Relaxed structures: Fm-3m AgBr(100) on F-43m TiNiSn(100)

2 cells of AgBr(100) on 2 of TiNiSn(100), with [010] along [001]; the film is strained by +2.7% and +2.7% in the plane and −2.2% along its normal. The learned potential PET-MAD placed the film on the substrate, for up to three pairs of terminations. DFT then relaxed up to 6 Å on each side of the interface, with the rest of the substrate held and the rest of the film rigid, and the same atoms of each slab alone.

The interface (16 Ag, 16 Br, 16 Ni, 16 Sn and 16 Ti atoms), relaxed in r2SCAN+rVV10:
80
Lattice="4.1671 4.1671 0 -4.1671 4.1671 0 0 0 57.6" pbc="T T F"
Ni 0.001 6.252 6.697
Sn -0.001 0.18 7.784
Sn -0.002 3.988 7.783
Ti -1.958 6.255 8.039
Ti 1.958 6.253 8.039
Ni -2.084 4.167 9.38
Ni 2.084 4.166 9.38
Ti 0 0.001 10.829
Ti 0 4.165 10.829
Sn -2.083 6.249 10.887
Sn 2.08 6.249 10.887
Ni 0 2.084 12.327
Ni 0 6.251 12.327
Sn 0 0 13.801
Ti -2.084 2.084 13.801
Ti 2.084 2.084 13.801
Sn 0 4.167 13.801
Ni -2.084 4.167 15.274
Ni 2.084 4.167 15.274
Ti 0 0 16.747
Sn -2.084 2.084 16.747
Sn 2.084 2.084 16.747
Ti 0 4.167 16.747
Ni 0 2.084 18.22
Ni 0 6.251 18.22
Sn 0 0 19.694
Ti -2.084 2.084 19.694
Ti 2.084 2.084 19.694
Sn 0 4.167 19.694
Ni -2.084 4.167 21.167
Ni 2.084 4.167 21.167
Ti 0 0 22.64
Sn -2.084 2.084 22.64
Sn 2.084 2.084 22.64
Ti 0 4.167 22.64
Ni 0 2.084 24.113
Ni 0 6.251 24.113
Ti -2.079 2.084 25.57
Ti 2.077 2.081 25.57
Sn 0 4.169 25.587
Sn 4.163 4.164 25.587
Ni -2.086 4.166 27.039
Ni 2.081 4.164 27.051
Ti 0.006 0.026 28.544
Ti -0.011 4.137 28.546
Sn -2.011 6.247 28.508
Sn 2.006 6.249 28.504
Ni -0.005 2.079 29.903
Ag -1.829 6.062 31.225
Ag 1.803 6.383 31.218
Br 0.103 4.064 31.442
Br 4.045 4.234 31.428
Br -2.057 6.17 34.1
Br 1.98 6.231 34.093
Ag -0.045 3.963 34.231
Ag 4.048 4.194 34.222
Ag -2.022 2.096 36.955
Br -4.105 4.18 36.955
Br 0.062 4.18 36.955
Ag -2.022 6.263 36.955
Br -2.022 2.096 39.761
Ag -4.105 4.18 39.761
Ag 0.062 4.18 39.761
Br -2.022 6.263 39.761
Ag -2.022 2.096 42.567
Br -4.105 4.18 42.567
Br 0.062 4.18 42.567
Ag -2.022 6.263 42.567
Br -2.022 2.096 45.373
Ag -4.105 4.18 45.373
Ag 0.062 4.18 45.373
Br -2.022 6.263 45.373
Br -4.099 4.191 48.128
Br 0.068 4.191 48.128
Ag -2.008 2.109 48.294
Ag -2.008 6.276 48.294
Ag -4.101 4.192 50.868
Ag 0.066 4.192 50.868
Br -2.023 2.108 51.105
Br -2.023 6.275 51.105

The strained slab of Fm-3m AgBr(100) alone (16 Ag and 16 Br atoms), relaxed in r2SCAN+rVV10:
32
Lattice="4.1671 4.1671 0 -4.1671 4.1671 0 0 0 33.6" pbc="T T F"
Br -4.035 4.178 6.873
Br 0.146 4.186 6.899
Ag 1.888 6.283 7.334
Ag 1.855 2.082 7.364
Ag -3.335 4.189 9.636
Ag 0.818 4.18 9.66
Br -1.269 2.093 9.857
Br -1.258 6.273 9.861
Ag -1.331 2.087 12.601
Br -3.415 4.17 12.601
Br 0.753 4.17 12.601
Ag -1.331 6.254 12.601
Br -1.331 2.087 15.407
Ag -3.415 4.17 15.407
Ag 0.753 4.17 15.407
Br -1.331 6.254 15.407
Ag -1.331 2.087 18.213
Br -3.415 4.17 18.213
Br 0.753 4.17 18.213
Ag -1.331 6.254 18.213
Br -1.331 2.087 21.019
Ag -3.415 4.17 21.019
Ag 0.753 4.17 21.019
Br -1.331 6.254 21.019
Br -3.408 4.182 23.773
Br 0.759 4.182 23.773
Ag -1.317 2.1 23.939
Ag -1.317 6.267 23.939
Ag -3.41 4.182 26.513
Ag 0.757 4.182 26.513
Br -1.333 2.099 26.751
Br -1.333 6.266 26.751
